Relaxed structures: Fm-3m Pd(100) on I4/mmm Bi2O2Se(112)

10 cells of Pd(100) on 2 of Bi2O2Se(112), with [011] along [1-10]; the film is strained by −0.3% and −2.7% in the plane and +2.4% along its normal. The learned potential PET-MAD placed the film on the substrate, for up to three pairs of terminations. DFT then relaxed up to 6 Å on each side of the interface, with the rest of the substrate held and the rest of the film rigid, and the same atoms of each slab alone.

The interface (Bi36O36Pd60Se18), relaxed in r2SCAN+rVV10:
150
Lattice="5.4935 0 0 0 13.4016 0 0 0 46.08" pbc="T T F"
Bi 2.745 0.804 6.648
Bi 2.745 7.505 6.648
Se 5.486 2.231 7.009
O 1.435 5.794 6.986
O 4.054 5.794 6.985
Se 5.486 8.931 7.009
O 1.435 12.495 6.986
O 4.054 12.495 6.985
Bi 2.744 4.15 7.62
Bi 2.744 10.851 7.62
Bi 5.492 6.309 8.572
Bi 5.492 13.009 8.572
Se 2.746 1.183 9.373
O 1.396 4.517 9.391
O 4.093 4.517 9.388
Se 2.746 7.884 9.373
O 1.396 11.218 9.391
O 4.093 11.218 9.388
Bi 0.001 2.854 10.074
Bi 0.001 9.555 10.074
Bi 2.747 5.119 11.17
Bi 2.747 11.819 11.17
Se 0 0.055 11.905
O 1.373 3.405 11.905
O 4.12 3.405 11.905
Se 0 6.756 11.905
O 1.373 10.106 11.905
O 4.12 10.106 11.905
Bi 2.747 1.692 12.641
Bi 2.747 8.393 12.641
Bi 0 3.993 13.675
Bi 0 10.693 13.675
O 1.373 2.279 14.411
O 4.12 2.279 14.411
Se 2.747 5.63 14.411
O 1.373 8.98 14.411
O 4.12 8.98 14.411
Se 2.747 12.33 14.411
Bi 0 0.566 15.146
Bi 0 7.267 15.146
Bi 2.747 2.867 16.18
Bi 2.747 9.568 16.18
O 1.373 1.153 16.916
O 4.12 1.153 16.916
Se 0 4.504 16.916
O 1.373 7.854 16.916
O 4.12 7.854 16.916
Se 0 11.204 16.916
Bi 2.747 6.141 17.652
Bi 2.747 12.842 17.652
Bi 0 1.741 18.686
Bi 0 8.441 18.686
O 1.373 0.027 19.421
O 4.12 0.027 19.421
Se 2.747 3.378 19.421
O 1.373 6.728 19.421
O 4.12 6.728 19.421
Se 2.747 10.079 19.421
Bi 0 5.015 20.157
Bi 0 11.716 20.157
Bi 2.747 0.615 21.191
Bi 2.747 7.316 21.191
Se 0 2.252 21.927
O 1.373 5.602 21.927
O 4.12 5.602 21.927
Se 0 8.953 21.927
O 1.373 12.303 21.927
O 4.12 12.303 21.927
Bi 2.747 10.566 22.633
Bi 2.748 3.913 22.845
Bi 0 12.998 23.571
Bi 0 6.147 23.654
Se 2.747 7.808 24.273
Se 2.747 1.041 24.376
O 1.362 11.196 24.405
O 4.133 11.195 24.404
O 1.334 4.507 24.493
O 4.161 4.506 24.493
Bi 0.002 9.498 25.036
Bi 0.001 2.895 25.234
Bi 2.748 11.562 26.148
O 1.414 9.928 26.721
O 4.083 9.928 26.721
Bi 2.748 4.858 26.871
O 1.376 3.228 26.964
O 4.122 3.229 26.965
Bi 2.749 8.309 27.25
Bi 2.749 1.478 27.594
Se 0.002 6.766 27.987
Se 0.002 12.251 28.134
Pd 1.352 2.812 29.529
Pd 4.147 2.812 29.528
Pd 1.415 5.433 29.498
Pd 4.083 5.433 29.499
Pd 1.39 0.142 29.636
Pd 4.108 0.141 29.636
Pd 1.375 8.171 29.61
Pd 4.123 8.171 29.61
Pd 1.401 10.823 29.562
Pd 4.098 10.823 29.562
Pd 2.749 4.159 31.538
Pd 2.749 9.506 31.549
Pd 0.003 1.496 31.605
Pd 2.749 1.492 31.564
Pd 0.003 4.151 31.569
Pd 0.003 6.803 31.598
Pd 2.749 6.811 31.59
Pd 0.003 9.508 31.615
Pd 0.003 12.179 31.64
Pd 2.749 12.174 31.62
Pd 1.379 0.14 33.58
Pd 4.119 0.14 33.58
Pd 1.381 2.82 33.579
Pd 4.118 2.82 33.579
Pd 1.379 5.484 33.582
Pd 4.12 5.484 33.582
Pd 1.379 8.163 33.581
Pd 4.119 8.163 33.581
Pd 1.381 10.843 33.596
Pd 4.118 10.843 33.596
Pd 0.002 1.47 35.565
Pd 2.749 1.47 35.565
Pd 0.002 4.15 35.565
Pd 2.749 4.15 35.565
Pd 0.002 6.831 35.565
Pd 2.749 6.831 35.565
Pd 0.002 9.511 35.565
Pd 2.749 9.511 35.565
Pd 0.002 12.191 35.565
Pd 2.749 12.191 35.565
Pd 1.371 0.124 37.547
Pd 4.118 0.124 37.547
Pd 1.371 2.804 37.547
Pd 4.118 2.804 37.547
Pd 1.371 5.484 37.547
Pd 4.118 5.484 37.547
Pd 1.371 8.165 37.547
Pd 4.118 8.165 37.547
Pd 1.371 10.845 37.547
Pd 4.118 10.845 37.547
Pd 2.745 1.465 39.518
Pd 5.491 1.465 39.518
Pd 2.745 4.145 39.518
Pd 5.491 4.145 39.518
Pd 2.745 6.825 39.518
Pd 5.491 6.825 39.518
Pd 2.745 9.506 39.518
Pd 5.491 9.506 39.518
Pd 2.745 12.186 39.518
Pd 5.491 12.186 39.518

The strained slab of Fm-3m Pd(100) alone (Pd60), relaxed in r2SCAN+rVV10:
60
Lattice="5.4935 0 0 0 13.4016 0 0 0 23.04" pbc="T T F"
Pd 1.376 0.133 6.584
Pd 4.122 0.132 6.584
Pd 1.378 2.813 6.581
Pd 4.127 2.813 6.581
Pd 1.379 5.494 6.581
Pd 4.124 5.493 6.581
Pd 1.372 8.174 6.583
Pd 4.121 8.174 6.583
Pd 1.379 10.855 6.585
Pd 4.126 10.855 6.585
Pd 2.748 1.474 8.549
Pd 0.004 4.153 8.548
Pd 2.751 4.153 8.549
Pd 0.001 6.831 8.548
Pd 2.748 6.833 8.55
Pd 0.001 1.473 8.55
Pd 0.001 9.512 8.551
Pd 2.748 9.513 8.55
Pd 0.002 12.194 8.551
Pd 2.749 12.195 8.552
Pd 1.373 0.134 10.532
Pd 4.12 0.134 10.531
Pd 1.375 2.814 10.531
Pd 4.121 2.814 10.53
Pd 1.376 5.494 10.53
Pd 4.123 5.494 10.53
Pd 1.373 8.174 10.531
Pd 4.12 8.174 10.531
Pd 1.375 10.855 10.531
Pd 4.122 10.854 10.531
Pd 0.001 1.473 12.506
Pd 2.748 1.473 12.506
Pd 0.001 4.153 12.506
Pd 2.748 4.153 12.506
Pd 0.001 6.833 12.506
Pd 2.748 6.833 12.506
Pd 0.001 9.514 12.506
Pd 2.748 9.514 12.506
Pd 0.001 12.194 12.506
Pd 2.748 12.194 12.506
Pd 1.37 0.127 14.488
Pd 4.117 0.127 14.488
Pd 1.37 2.807 14.488
Pd 4.117 2.807 14.488
Pd 1.37 5.487 14.488
Pd 4.117 5.487 14.488
Pd 1.37 8.168 14.488
Pd 4.117 8.168 14.488
Pd 1.37 10.848 14.488
Pd 4.117 10.848 14.488
Pd 2.743 1.468 16.459
Pd 5.49 1.468 16.459
Pd 2.743 4.148 16.459
Pd 5.49 4.148 16.459
Pd 2.743 6.828 16.459
Pd 5.49 6.828 16.459
Pd 2.743 9.509 16.459
Pd 5.49 9.509 16.459
Pd 2.743 12.189 16.459
Pd 5.49 12.189 16.459
